Relaxed structures from a DFT study of interstitial C at the C core of the basal 30° Shockley partial in SiC (P63mc)

They can include metastable forms and reference structures, such as a clean host or a free molecule. Learned potentials proposed many of the starting structures, and made any amorphous part.

The defect in the dipole's cell (C449Si448, charge +2), relaxed in r2SCAN:
897
Lattice="19.1785 -20.1684 -0.681 18.2296 20.1684 0.7312 0 0 12.3107" pbc="T T T"
Si 20.824 -2.2 0.13
C 15.395 -0.333 0.077
Si 11.987 0.324 0.102
C 17.267 -17.957 0.193
Si 20.825 -17.33 0.198
C 20.899 -5.354 0.24
Si 19.111 -4.731 0.226
C 19.055 -2.835 0.154
C 24.433 -2.8 0.183
Si 15.502 -2.224 0.187
Si 26.21 -2.137 0.196
C 10.211 -0.499 0.17
C 15.551 -15.434 0.286
C 20.884 -15.441 0.251
Si 19.108 -14.808 0.261
C 19.14 -12.913 0.291
C 24.499 -12.924 0.315
Si 15.584 -12.29 0.324
Si 20.923 -12.288 0.292
C 15.593 -10.404 0.323
C 20.932 -10.398 0.302
Si 17.371 -9.774 0.301
Si 22.714 -9.761 0.324
C 17.363 -7.879 0.283
C 22.707 -7.861 0.317
Si 15.587 -7.266 0.297
Si 20.921 -7.244 0.283
C 15.565 -5.376 0.268
Si 13.79 -4.764 0.309
Si 24.475 -4.696 0.277
C 13.74 -2.863 0.267
C 13.805 -12.903 0.364
C 10.257 -10.388 0.426
C 26.288 -10.403 0.385
Si 12.037 -9.778 0.375
C 12.034 -7.89 0.355
Si 10.255 -7.292 0.417
Si 26.285 -7.21 0.392
C 10.251 -5.402 0.425
C 26.281 -5.3 0.358
Si 10.245 -2.452 0.433
Si 28.07 -9.766 0.452
C 28.067 -7.856 0.477
Si 8.468 -4.803 0.505
Si 29.894 -4.698 0.544
C 31.672 -5.351 0.597
C 8.474 -2.902 0.556
C 29.939 -2.802 0.604
C 3.218 -2.844 0.668
Si 4.988 -2.223 0.657
Si 31.751 -2.192 0.69
Si 8.534 0.303 0.738
C 5.073 -0.326 0.754
C 31.878 -0.297 0.837
Si 3.313 0.315 0.779
Si 35.415 0.321 0.839
Si 30.141 0.344 0.91
C 3.421 2.203 0.877
Si 7.02 2.811 0.95
C 8.829 2.129 1.01
C 30.201 2.243 1.025
Si 33.735 2.845 0.962
C 7.083 4.693 1
Si 5.292 5.347 0.968
Si 7.109 7.865 1.042
Si 28.479 2.971 1.142
Si 10.698 5.303 1.128
Si 32.016 5.373 1.069
C 10.689 7.21 1.125
C 28.49 4.828 1.163
Si 26.71 5.42 1.24
C 26.708 7.299 1.231
Si 12.473 7.857 1.206
Si 28.488 7.902 1.172
C 12.464 9.753 1.216
Si 24.925 10.397 1.227
C 24.928 12.283 1.223
Si 12.471 12.924 1.248
C 24.999 2.253 1.314
C 12.498 4.688 1.259
C 23.183 4.754 1.321
Si 16.083 5.353 1.326
Si 21.407 5.373 1.341
C 16.053 7.246 1.283
C 21.384 7.265 1.309
Si 17.83 7.878 1.303
Si 23.154 7.896 1.284
C 17.818 9.765 1.292
C 23.149 9.778 1.266
Si 14.249 10.391 1.262
Si 19.596 10.399 1.292
C 14.252 12.29 1.282
C 19.602 12.292 1.3
Si 17.825 12.915 1.309
Si 23.154 12.905 1.27
C 17.851 14.804 1.341
C 23.172 14.793 1.302
Si 16.077 15.438 1.34
Si 21.403 15.429 1.339
Si 25.076 0.353 1.436
C 14.343 2.188 1.421
C 19.708 2.215 1.425
Si 12.535 2.807 1.37
Si 17.925 2.839 1.424
Si 23.226 2.865 1.37
C 17.867 4.726 1.356
C 16.13 17.333 1.401
Si 17.916 17.964 1.419
C 23.345 -0.297 1.524
Si 19.814 0.321 1.53
C 17.999 19.859 1.498
C 18.062 -0.323 1.568
Si 14.495 0.3 1.607
C 19.927 -17.959 1.723
Si 18.16 -17.328 1.74
C 16.397 -2.848 1.726
C 21.732 -2.823 1.692
Si 18.159 -2.212 1.681
Si 23.505 -2.181 1.687
C 12.703 -0.365 1.707
C 18.213 -15.439 1.794
Si 16.443 -14.806 1.824
Si 21.784 -14.81 1.8
C 21.817 -12.914 1.829
Si 18.25 -12.29 1.834
C 18.26 -10.402 1.839
Si 20.039 -9.768 1.838
C 14.699 -7.884 1.845
C 20.032 -7.872 1.823
Si 18.252 -7.256 1.815
C 18.229 -5.366 1.777
C 23.583 -5.335 1.818
Si 16.449 -4.744 1.789
Si 21.786 -4.718 1.773
C 27.207 -2.721 1.815
Si 12.856 -2.254 1.813
C 16.47 -12.913 1.854
Si 12.924 -12.278 1.913
Si 23.602 -12.289 1.852
C 12.928 -10.397 1.905
C 23.609 -10.395 1.869
Si 14.705 -9.777 1.866
Si 25.393 -9.758 1.914
C 25.388 -7.848 1.92
Si 12.921 -7.28 1.883
Si 23.599 -7.229 1.861
C 12.906 -5.389 1.867
Si 27.191 -4.654 1.903
Si 9.364 -9.779 1.974
C 9.362 -7.896 1.961
Si 7.586 -7.284 2.024
Si 28.965 -7.223 2.034
Si 11.131 -4.797 1.963
C 11.098 -2.869 1.989
C 7.593 -5.401 2.05
C 28.975 -5.318 2.051
Si 5.827 -4.756 2.111
Si 7.635 -2.264 2.147
Si 29.051 -2.159 2.144
Si 32.579 -4.722 2.16
C 5.864 -2.859 2.172
C 32.63 -2.825 2.228
Si 2.339 -2.209 2.219
Si 34.427 -2.201 2.267
C 7.76 -0.367 2.261
C 2.416 -0.313 2.297
Si 0.658 0.32 2.318
Si 5.973 0.298 2.308
Si 27.636 0.55 2.347
C 34.518 -0.306 2.367
Si 32.759 0.329 2.403
Si 4.326 2.829 2.437
C 29.274 -0.293 2.455
C 6.11 2.181 2.455
C 32.843 2.219 2.496
C 4.388 4.717 2.49
Si 9.78 2.742 2.642
Si 31.09 2.861 2.566
C 9.79 4.648 2.631
C 31.124 4.751 2.614
Si 7.996 5.318 2.566
C 8.007 7.223 2.587
C 27.62 2.369 2.705
Si 29.369 5.417 2.694
C 29.376 7.297 2.703
Si 9.791 7.854 2.655
C 9.787 9.755 2.68
Si 11.569 10.395 2.746
Si 25.853 2.918 2.824
C 25.827 4.792 2.797
Si 13.401 5.337 2.802
Si 24.055 5.397 2.844
C 13.376 7.232 2.76
C 18.721 7.256 2.849
C 24.043 7.283 2.82
Si 15.157 7.87 2.81
Si 20.495 7.885 2.845
Si 25.817 7.902 2.777
C 15.144 9.759 2.807
C 20.485 9.771 2.83
C 25.815 9.779 2.758
Si 16.926 10.395 2.829
Si 22.261 10.401 2.81
C 11.569 12.3 2.772
C 16.931 12.291 2.843
C 22.267 12.291 2.812
Si 15.151 12.916 2.831
Si 20.492 12.913 2.84
C 11.606 2.134 2.894
C 22.358 2.23 2.928
Si 20.582 2.849 2.95
C 15.193 4.714 2.866
C 20.529 4.736 2.892
Si 18.75 5.363 2.888
C 15.177 14.807 2.863
C 20.514 14.801 2.872
Si 18.744 15.435 2.889
C 18.792 17.33 2.947
C 26.055 -0.247 2.989
Si 22.452 0.335 3.044
C 17.042 2.206 2.972
Si 15.25 2.829 2.95
C 15.421 -0.338 3.13
C 20.703 -0.312 3.088
Si 17.169 0.312 3.086
C 19.055 -2.835 3.234
Si 20.822 -2.199 3.21
C 17.266 -17.957 3.27
Si 20.825 -17.33 3.275
C 20.884 -15.441 3.328
Si 19.108 -14.808 3.338
C 15.571 -5.38 3.344
C 20.899 -5.354 3.319
Si 19.111 -4.731 3.305
C 13.758 -2.874 3.332
C 24.449 -2.787 3.26
Si 15.51 -2.228 3.256
Si 26.238 -2.117 3.28
Si 11.797 0.259 3.295
C 15.551 -15.434 3.363
C 13.806 -12.904 3.441
C 19.139 -12.913 3.369
C 24.498 -12.922 3.393
Si 15.585 -12.291 3.401
Si 20.923 -12.288 3.37
C 15.594 -10.405 3.399
C 20.932 -10.398 3.38
Si 17.371 -9.775 3.378
Si 22.713 -9.762 3.402
C 12.034 -7.896 3.432
C 17.366 -7.881 3.359
C 22.707 -7.862 3.395
Si 15.589 -7.268 3.375
Si 20.921 -7.245 3.361
C 26.283 -5.3 3.434
Si 13.797 -4.77 3.384
Si 24.481 -4.689 3.354
C 10.256 -10.389 3.504
C 26.288 -10.403 3.463
Si 12.038 -9.781 3.451
Si 28.07 -9.766 3.529
Si 10.253 -7.301 3.488
Si 26.286 -7.21 3.469
C 10.247 -5.425 3.497
C 28.067 -7.856 3.554
Si 8.474 -4.8 3.59
Si 29.893 -4.699 3.626
Si 10.227 -2.325 3.613
C 31.671 -5.351 3.675
C 8.474 -2.919 3.654
C 3.212 -2.845 3.742
C 29.935 -2.804 3.694
Si 4.982 -2.223 3.73
Si 31.746 -2.187 3.775
C 5.059 -0.327 3.812
Si 3.306 0.315 3.845
C 31.859 -0.293 3.934
Si 8.582 0.27 3.873
Si 35.416 0.321 3.917
Si 30.101 0.352 4.005
C 3.419 2.204 3.954
Si 7.025 2.811 4.032
Si 33.735 2.846 4.039
Si 5.292 5.349 4.046
C 8.806 2.14 4.096
C 30.204 2.24 4.109
C 7.079 4.697 4.079
Si 32.016 5.373 4.147
Si 7.108 7.865 4.12
C 10.215 -0.508 4.15
Si 28.474 2.928 4.229
C 28.486 4.804 4.244
Si 10.702 5.305 4.201
C 10.691 7.212 4.202
Si 28.487 7.903 4.25
C 12.504 4.689 4.328
Si 26.712 5.414 4.318
C 26.709 7.296 4.309
Si 12.474 7.858 4.283
C 12.465 9.754 4.294
C 23.149 9.777 4.343
Si 14.249 10.392 4.339
Si 24.925 10.396 4.305
C 24.927 12.282 4.301
Si 12.471 12.924 4.326
Si 23.154 12.905 4.347
C 24.999 2.262 4.389
Si 12.547 2.803 4.423
Si 23.227 2.866 4.445
C 17.867 4.726 4.434
C 23.182 4.754 4.398
Si 16.082 5.353 4.404
Si 21.407 5.374 4.418
C 16.053 7.246 4.36
C 21.384 7.265 4.386
Si 17.83 7.877 4.381
Si 23.154 7.895 4.361
C 17.818 9.765 4.37
Si 19.596 10.398 4.37
C 14.253 12.291 4.36
C 19.602 12.292 4.378
Si 17.825 12.915 4.387
C 17.851 14.804 4.419
C 23.17 14.791 4.377
Si 16.078 15.438 4.417
Si 21.402 15.428 4.415
Si 25.115 0.37 4.497
C 14.362 2.19 4.49
C 19.708 2.215 4.504
Si 17.925 2.838 4.502
C 16.13 17.333 4.478
Si 17.916 17.963 4.497
C 18.054 -0.322 4.649
C 23.365 -0.289 4.585
Si 19.81 0.321 4.611
C 17.998 19.859 4.576
C 12.856 -0.371 4.731
Si 14.551 0.299 4.653
C 19.927 -17.96 4.801
Si 18.16 -17.329 4.818
Si 21.788 -4.717 4.85
C 16.395 -2.847 4.805
C 21.736 -2.82 4.767
Si 18.157 -2.211 4.76
Si 23.51 -2.174 4.76
C 18.213 -15.439 4.872
Si 16.443 -14.806 4.902
Si 21.783 -14.808 4.877
C 16.47 -12.912 4.932
C 21.816 -12.913 4.907
Si 18.25 -12.29 4.912
Si 23.603 -12.29 4.93
C 18.26 -10.402 4.917
C 23.61 -10.396 4.948
Si 14.709 -9.782 4.944
Si 20.039 -9.768 4.916
C 14.708 -7.896 4.923
C 20.032 -7.873 4.902
Si 18.251 -7.256 4.893
Si 23.599 -7.229 4.937
C 12.932 -5.424 4.941
C 18.228 -5.366 4.856
C 23.584 -5.335 4.893
Si 16.449 -4.744 4.867
C 27.198 -2.731 4.896
Si 12.884 -2.268 4.873
Si 12.924 -12.278 4.99
C 12.929 -10.398 4.983
Si 25.393 -9.757 4.992
C 9.362 -7.896 5.04
C 25.389 -7.847 4.997
Si 12.935 -7.296 4.959
Si 11.161 -4.849 5.017
Si 27.189 -4.657 4.982
C 11.174 -3.015 5.02
Si 9.364 -9.778 5.053
Si 7.585 -7.285 5.102
Si 28.965 -7.224 5.112
C 7.588 -5.406 5.128
C 28.973 -5.322 5.13
Si 5.822 -4.761 5.186
Si 32.581 -4.723 5.237
C 5.839 -2.87 5.248
Si 7.593 -2.254 5.207
Si 29.022 -2.148 5.223
C 32.635 -2.828 5.304
Si 2.341 -2.21 5.297
Si 34.43 -2.201 5.344
C 7.606 -0.359 5.314
C 2.423 -0.314 5.376
C 34.525 -0.306 5.442
Si 0.66 0.319 5.397
Si 5.914 0.306 5.378
C 29.161 -0.263 5.516
Si 32.771 0.33 5.472
C 6.095 2.188 5.532
Si 4.322 2.836 5.514
C 32.847 2.221 5.574
Si 31.094 2.863 5.64
C 4.385 4.721 5.568
Si 8 5.316 5.639
Si 9.8 2.748 5.691
C 9.797 4.653 5.705
C 31.126 4.752 5.691
C 8.008 7.222 5.664
Si 9.792 7.854 5.732
C 27.591 2.373 5.778
Si 29.371 5.42 5.763
C 13.375 7.231 5.838
C 29.377 7.298 5.777
C 9.787 9.755 5.758
C 25.815 9.779 5.836
Si 11.569 10.395 5.824
C 10.249 -0.517 5.909
C 11.642 2.155 5.95
Si 25.838 2.929 5.899
C 15.193 4.714 5.945
C 25.822 4.799 5.877
Si 13.4 5.334 5.877
Si 24.052 5.4 5.922
C 18.722 7.255 5.927
C 24.041 7.285 5.898
Si 15.156 7.869 5.888
Si 20.495 7.884 5.923
Si 25.817 7.901 5.853
C 15.144 9.759 5.884
C 20.485 9.771 5.907
Si 16.926 10.395 5.907
Si 22.261 10.4 5.887
C 11.569 12.299 5.85
C 16.931 12.29 5.921
C 22.267 12.291 5.89
Si 15.152 12.915 5.909
Si 20.492 12.913 5.918
C 15.178 14.806 5.941
C 20.515 14.801 5.95
C 25.948 -0.285 6.046
C 22.362 2.23 6.006
Si 15.25 2.829 6.022
Si 20.584 2.848 6.028
C 20.529 4.736 5.969
Si 18.75 5.362 5.966
Si 18.744 15.435 5.967
C 18.792 17.33 6.026
Si 22.463 0.336 6.112
Si 27.59 0.554 6.141
C 17.042 2.206 6.052
C 15.418 -0.334 6.222
C 20.711 -0.311 6.164
Si 11.881 0.271 6.17
Si 17.166 0.313 6.176
C 17.266 -17.957 6.349
C 19.056 -2.835 6.311
C 24.433 -2.8 6.339
Si 15.511 -2.225 6.338
Si 20.825 -2.2 6.287
Si 20.824 -17.329 6.353
C 15.55 -15.434 6.441
C 20.884 -15.441 6.406
Si 19.108 -14.808 6.416
C 19.14 -12.913 6.446
Si 20.923 -12.288 6.447
C 17.365 -7.881 6.438
Si 20.921 -7.245 6.438
C 15.57 -5.38 6.423
C 20.9 -5.354 6.396
Si 19.112 -4.731 6.382
Si 24.475 -4.696 6.433
C 13.758 -2.871 6.416
Si 26.21 -2.137 6.352
C 13.805 -12.903 6.52
C 24.501 -12.926 6.471
Si 15.584 -12.291 6.48
C 15.594 -10.405 6.48
C 20.932 -10.398 6.458
C 26.288 -10.404 6.54
Si 12.038 -9.781 6.53
Si 17.371 -9.775 6.457
Si 22.714 -9.761 6.479
C 12.035 -7.895 6.51
C 22.707 -7.861 6.472
Si 15.589 -7.268 6.451
Si 26.285 -7.21 6.547
C 26.281 -5.3 6.514
Si 13.796 -4.768 6.458
Si 10.251 -2.326 6.478
C 10.257 -10.391 6.583
Si 28.07 -9.766 6.607
C 28.067 -7.856 6.633
Si 10.253 -7.3 6.569
C 10.249 -5.423 6.57
Si 8.478 -4.793 6.651
Si 29.894 -4.698 6.699
C 8.489 -2.907 6.695
Si 8.662 0.253 6.747
C 31.672 -5.351 6.753
C 3.212 -2.846 6.824
C 29.939 -2.802 6.759
Si 4.981 -2.225 6.807
Si 31.751 -2.192 6.846
C 5.053 -0.329 6.904
Si 3.303 0.315 6.934
C 31.879 -0.297 6.993
Si 35.414 0.321 6.995
C 3.418 2.203 7.032
Si 30.141 0.344 7.066
C 8.848 2.112 7.149
Si 7.041 2.794 7.095
Si 33.735 2.845 7.118
Si 5.297 5.343 7.121
C 30.201 2.243 7.181
C 7.088 4.684 7.154
Si 32.015 5.373 7.225
Si 7.109 7.864 7.196
Si 28.479 2.971 7.297
C 28.49 4.828 7.318
Si 10.701 5.305 7.277
C 10.69 7.212 7.281
Si 28.487 7.901 7.328
C 12.502 4.689 7.41
Si 26.71 5.42 7.395
C 16.053 7.246 7.438
C 26.708 7.298 7.387
Si 12.474 7.857 7.361
Si 23.154 7.895 7.439
C 12.465 9.753 7.372
C 17.818 9.765 7.448
C 23.149 9.777 7.421
Si 14.249 10.391 7.417
Si 19.596 10.398 7.448
Si 24.925 10.395 7.383
C 14.253 12.29 7.438
C 24.927 12.28 7.379
Si 12.472 12.924 7.404
Si 23.154 12.904 7.426
C 24.999 2.253 7.47
Si 12.544 2.805 7.487
Si 23.226 2.865 7.526
C 17.867 4.726 7.512
C 23.183 4.753 7.477
Si 16.082 5.353 7.481
Si 21.406 5.373 7.497
C 21.384 7.265 7.464
Si 17.83 7.877 7.459
C 19.602 12.292 7.456
Si 17.825 12.914 7.465
C 17.85 14.804 7.497
C 23.17 14.79 7.457
Si 16.077 15.438 7.495
Si 21.402 15.428 7.494
Si 25.076 0.353 7.591
C 14.352 2.19 7.569
C 19.709 2.216 7.581
Si 17.925 2.839 7.579
C 16.129 17.333 7.557
Si 17.915 17.963 7.575
C 18.063 -0.322 7.726
C 23.344 -0.297 7.68
Si 14.502 0.302 7.723
Si 19.815 0.321 7.688
C 17.997 19.859 7.655
C 21.732 -2.823 7.848
Si 18.16 -2.211 7.838
Si 23.505 -2.181 7.843
C 12.723 -0.361 7.785
C 19.927 -17.959 7.878
Si 18.16 -17.328 7.896
C 18.213 -15.439 7.95
C 18.229 -5.366 7.933
Si 16.45 -4.744 7.944
Si 21.786 -4.718 7.929
C 16.398 -2.848 7.883
Si 12.861 -2.251 7.939
Si 16.443 -14.806 7.98
Si 21.785 -14.811 7.954
C 16.47 -12.913 8.01
C 21.817 -12.915 7.984
Si 18.25 -12.29 7.99
Si 23.603 -12.291 8.006
C 18.26 -10.402 7.995
C 23.61 -10.396 8.024
Si 14.705 -9.777 8.021
Si 20.039 -9.768 7.993
C 14.699 -7.884 8
C 20.032 -7.872 7.979
Si 12.922 -7.28 8.035
Si 18.252 -7.255 7.97
Si 23.599 -7.23 8.016
C 12.907 -5.389 8.016
C 23.583 -5.335 7.974
C 27.207 -2.721 7.971
Si 12.924 -12.278 8.069
C 12.928 -10.397 8.061
Si 9.364 -9.778 8.13
Si 25.393 -9.758 8.069
C 9.362 -7.896 8.118
C 25.388 -7.848 8.075
Si 11.133 -4.798 8.078
Si 27.191 -4.654 8.059
C 11.1 -2.869 8.066
Si 7.586 -7.283 8.177
Si 28.965 -7.223 8.189
C 7.594 -5.4 8.2
C 28.975 -5.318 8.207
Si 5.828 -4.757 8.261
Si 32.579 -4.722 8.316
C 5.865 -2.859 8.32
Si 7.638 -2.268 8.26
Si 29.051 -2.159 8.299
C 7.773 -0.371 8.333
C 32.63 -2.826 8.384
Si 2.339 -2.21 8.375
Si 34.427 -2.201 8.423
Si 5.975 0.294 8.425
C 2.415 -0.314 8.455
C 34.518 -0.306 8.523
Si 0.658 0.319 8.476
Si 27.636 0.55 8.503
C 29.274 -0.293 8.61
Si 32.759 0.329 8.558
C 6.117 2.176 8.603
Si 4.328 2.827 8.588
C 4.391 4.715 8.645
C 32.843 2.219 8.652
Si 31.09 2.861 8.722
Si 7.998 5.316 8.714
C 8.008 7.221 8.741
Si 9.784 2.74 8.759
C 9.794 4.644 8.781
C 31.124 4.751 8.77
Si 29.369 5.418 8.85
Si 9.792 7.853 8.809
C 9.787 9.754 8.836
C 27.62 2.37 8.86
C 13.375 7.23 8.917
C 29.376 7.297 8.859
Si 25.817 7.902 8.932
C 25.815 9.779 8.914
Si 11.569 10.394 8.901
C 11.569 12.299 8.928
C 11.626 2.15 9.034
Si 25.853 2.918 8.98
C 15.192 4.713 9.022
C 20.528 4.736 9.048
C 25.827 4.792 8.953
Si 13.401 5.335 8.953
Si 18.749 5.362 9.044
Si 24.055 5.397 8.999
C 18.721 7.255 9.005
C 24.043 7.283 8.976
Si 15.156 7.869 8.966
Si 20.495 7.884 9.001
C 15.143 9.758 8.962
C 20.485 9.771 8.985
Si 16.925 10.395 8.984
Si 22.261 10.401 8.965
C 16.931 12.291 8.999
C 22.266 12.291 8.968
Si 15.151 12.916 8.987
Si 20.492 12.913 8.996
C 15.177 14.807 9.019
C 20.514 14.801 9.028
Si 18.744 15.435 9.045
C 26.055 -0.247 9.145
C 17.04 2.205 9.128
C 22.358 2.23 9.084
Si 15.25 2.829 9.1
Si 20.581 2.849 9.106
C 18.792 17.329 9.104
C 20.702 -0.312 9.246
Si 17.162 0.312 9.241
Si 22.451 0.336 9.2
C 15.405 -0.336 9.279
Si 11.931 0.313 9.3
C 17.267 -17.957 9.426
Si 20.826 -17.331 9.429
C 19.053 -2.835 9.391
C 24.45 -2.787 9.415
Si 15.505 -2.226 9.408
Si 20.821 -2.199 9.366
Si 26.238 -2.117 9.435
C 15.551 -15.434 9.518
C 20.885 -15.442 9.483
Si 19.109 -14.808 9.493
C 19.14 -12.913 9.524
C 24.499 -12.923 9.548
Si 20.923 -12.288 9.525
C 20.932 -10.398 9.535
Si 17.371 -9.774 9.534
C 17.364 -7.879 9.515
Si 15.587 -7.266 9.529
Si 20.92 -7.245 9.517
C 15.566 -5.376 9.499
C 20.898 -5.354 9.475
Si 13.792 -4.766 9.534
Si 19.11 -4.731 9.461
Si 24.481 -4.689 9.51
C 13.743 -2.865 9.482
C 13.806 -12.903 9.597
Si 15.585 -12.29 9.557
C 15.593 -10.403 9.555
C 26.288 -10.404 9.618
Si 12.037 -9.778 9.606
Si 22.713 -9.762 9.557
C 12.034 -7.89 9.587
C 22.706 -7.862 9.55
Si 10.255 -7.293 9.64
Si 26.286 -7.21 9.624
C 10.251 -5.404 9.644
C 26.283 -5.3 9.589
C 10.257 -10.387 9.661
Si 28.07 -9.766 9.684
C 28.067 -7.856 9.71
Si 8.467 -4.806 9.736
Si 10.24 -2.457 9.654
C 31.671 -5.351 9.831
Si 29.893 -4.7 9.781
C 8.472 -2.907 9.792
C 29.935 -2.804 9.849
C 3.218 -2.844 9.897
Si 4.99 -2.224 9.878
Si 31.746 -2.187 9.93
C 10.255 -0.488 9.868
Si 8.471 0.325 9.93
C 5.081 -0.327 9.957
Si 3.316 0.314 9.997
C 31.858 -0.293 10.089
Si 35.417 0.321 10.073
C 3.423 2.202 10.107
Si 30.101 0.352 10.161
C 8.815 2.137 10.23
Si 7.016 2.821 10.178
Si 33.736 2.846 10.195
C 7.081 4.698 10.232
Si 5.291 5.349 10.199
C 30.204 2.241 10.265
Si 32.017 5.374 10.302
Si 7.109 7.864 10.274
Si 28.474 2.928 10.384
C 28.486 4.804 10.4
Si 10.699 5.301 10.354
C 10.689 7.209 10.358
Si 12.473 7.856 10.439
Si 28.487 7.905 10.406
C 12.464 9.752 10.449
C 24.999 2.262 10.544
C 12.501 4.688 10.487
Si 26.712 5.415 10.474
C 16.052 7.245 10.516
C 21.384 7.266 10.542
C 26.709 7.296 10.464
Si 17.83 7.877 10.537
Si 23.154 7.896 10.516
C 17.817 9.765 10.526
C 23.149 9.778 10.499
Si 14.249 10.391 10.495
Si 19.596 10.398 10.526
Si 24.925 10.397 10.46
C 14.252 12.29 10.516
C 19.602 12.292 10.534
C 24.928 12.284 10.456
Si 12.471 12.924 10.482
Si 17.825 12.914 10.543
Si 23.154 12.905 10.502
C 23.172 14.793 10.532
C 14.357 2.189 10.647
Si 12.55 2.81 10.58
Si 23.227 2.866 10.601
C 17.865 4.725 10.59
C 23.182 4.755 10.553
Si 16.081 5.351 10.56
Si 21.407 5.374 10.574
C 17.851 14.804 10.574
Si 16.078 15.438 10.573
Si 21.403 15.429 10.57
C 16.13 17.333 10.634
C 23.365 -0.289 10.74
Si 25.115 0.37 10.652
C 19.705 2.215 10.66
Si 17.922 2.838 10.658
Si 17.916 17.963 10.653
C 17.999 19.859 10.733
C 18.045 -0.321 10.806
Si 14.547 0.3 10.81
Si 19.805 0.32 10.767
C 21.736 -2.82 10.923
Si 18.152 -2.211 10.916
Si 23.51 -2.174 10.915
C 12.813 -0.355 10.879
C 19.93 -17.96 10.955
Si 18.161 -17.329 10.973
C 18.213 -15.44 11.027
Si 21.782 -14.808 11.032
Si 18.25 -7.255 11.048
C 18.225 -5.364 11.011
C 23.584 -5.335 11.048
Si 16.444 -4.742 11.023
Si 21.788 -4.717 11.005
C 16.386 -2.844 10.961
Si 12.883 -2.264 11.028
Si 16.443 -14.806 11.058
C 16.47 -12.912 11.088
C 21.816 -12.913 11.062
Si 12.924 -12.276 11.146
Si 18.25 -12.29 11.068
Si 23.603 -12.29 11.085
C 12.929 -10.395 11.139
C 18.26 -10.401 11.072
C 23.61 -10.395 11.103
Si 14.708 -9.779 11.099
Si 20.039 -9.768 11.071
Si 25.393 -9.758 11.147
C 14.705 -7.89 11.078
C 20.031 -7.872 11.057
Si 12.931 -7.289 11.114
Si 23.599 -7.229 11.092
C 12.924 -5.409 11.097
Si 27.189 -4.657 11.137
C 27.198 -2.732 11.052
Si 9.366 -9.774 11.208
C 9.366 -7.885 11.195
C 25.389 -7.848 11.153
Si 11.156 -4.839 11.175
C 11.141 -2.966 11.178
C 10.215 -0.458 11.172
Si 7.586 -7.284 11.257
Si 28.965 -7.224 11.267
C 7.59 -5.399 11.282
C 28.973 -5.322 11.285
Si 5.821 -4.759 11.341
Si 32.581 -4.723 11.392
C 5.85 -2.865 11.402
Si 7.601 -2.257 11.361
Si 29.022 -2.148 11.378
C 32.635 -2.828 11.459
Si 2.346 -2.209 11.452
Si 34.43 -2.201 11.5
C 2.433 -0.313 11.53
C 7.653 -0.344 11.474
Si 5.92 0.307 11.53
C 34.525 -0.307 11.597
Si 0.665 0.318 11.552
Si 32.77 0.331 11.627
C 29.161 -0.263 11.671
C 6.1 2.189 11.684
C 32.847 2.221 11.729
Si 4.32 2.836 11.668
C 4.386 4.721 11.723
Si 31.094 2.863 11.796
C 31.126 4.752 11.847
Si 7.996 5.318 11.795
C 8.007 7.221 11.82
C 27.591 2.373 11.933
Si 9.787 2.748 11.857
C 9.793 4.646 11.861
Si 29.371 5.42 11.918
C 29.377 7.298 11.933
Si 9.792 7.853 11.887
C 9.787 9.754 11.913
C 25.822 4.799 12.032
Si 13.399 5.333 12.037
C 13.374 7.229 11.995
Si 15.156 7.868 12.043
Si 25.818 7.903 12.009
C 15.143 9.758 12.04
C 25.816 9.782 11.991
Si 11.569 10.394 11.979
Si 22.261 10.401 12.043
C 11.569 12.299 12.006
C 22.267 12.293 12.045
C 11.635 2.152 12.12
Si 25.838 2.929 12.054
C 15.19 4.712 12.102
C 20.529 4.736 12.124
Si 18.75 5.362 12.121
Si 24.052 5.401 12.077
C 18.722 7.255 12.082
C 24.042 7.286 12.053
Si 20.495 7.885 12.078
C 20.486 9.771 12.063
Si 16.925 10.394 12.062
C 16.931 12.29 12.076
Si 15.151 12.915 12.064
Si 20.492 12.914 12.073
C 15.178 14.806 12.096
C 20.516 14.803 12.105
Si 18.745 15.436 12.122
C 25.948 -0.285 12.201
C 17.036 2.205 12.21
C 22.361 2.23 12.161
Si 15.245 2.828 12.185
Si 20.583 2.848 12.183
C 18.795 17.331 12.181
C 20.71 -0.312 12.317
Si 17.156 0.312 12.335
Si 22.462 0.336 12.267
Si 27.59 0.554 12.296
